Relaxed crystal structures

In4GeSb2Te (I-42m), relaxed in r2SCAN+rVV10:
{"group": "I-42m", "cell": {"a": 6.442, "c": 12.903}, "sites": [["In", "8i", 0.2283, 0.2283, 0.1225], ["Ge", "2a", 0, 0, 0], ["Sb", "4d", 0, 0.5, 0.25], ["Te", "2b", 0, 0, 0.5]]}

HgSb2 (P-3m1), relaxed in r2SCAN+rVV10:
{"group": "P-3m1", "cell": {"a": 4.219, "c": 5.557}, "sites": [["Hg", "1a", 0, 0, 0], ["Sb", "2d", "1/3", "2/3", 0.3512]]}

HgSb2 (I4122), relaxed in r2SCAN+rVV10:
{"group": "I4_122", "cell": {"a": 8.569, "c": 5.156}, "sites": [["Hg", "4b", 0, 0, 0.5], ["Sb", "8f", 0.0418, 0.25, 0.125]]}

HgSb2 (I4122), relaxed in r2SCAN:
{"group": "I4_122", "cell": {"a": 8.7, "c": 5.168}, "sites": [["Hg", "4b", 0, 0, 0.5], ["Sb", "8f", 0.0451, 0.25, 0.125]]}

SrHfSb2 (R-3m), relaxed in r2SCAN+rVV10:
{"group": "R-3m", "cell": {"a": 4.268, "c": 22.553}, "sites": [["Sr", "3a", 0, 0, 0], ["Hf", "3b", 0, 0, 0.5], ["Sb", "6c", 0, 0, 0.2375]]}

HgSb2 (P-3m1), relaxed in r2SCAN:
{"group": "P-3m1", "cell": {"a": 4.253, "c": 5.7}, "sites": [["Hg", "1a", 0, 0, 0], ["Sb", "2d", "1/3", "2/3", 0.3577]]}

ZnIn2SnSb4 (I-4), relaxed in r2SCAN+rVV10:
{"group": "I-4", "cell": {"a": 6.411, "c": 12.776}, "sites": [["Zn", "2a", 0, 0, 0], ["In", "2b", 0, 0, 0.5], ["In", "2c", 0, 0.5, 0.25], ["Sn", "2d", 0, 0.5, 0.75], ["Sb", "8g", 0.2369, 0.2377, 0.8817]]}
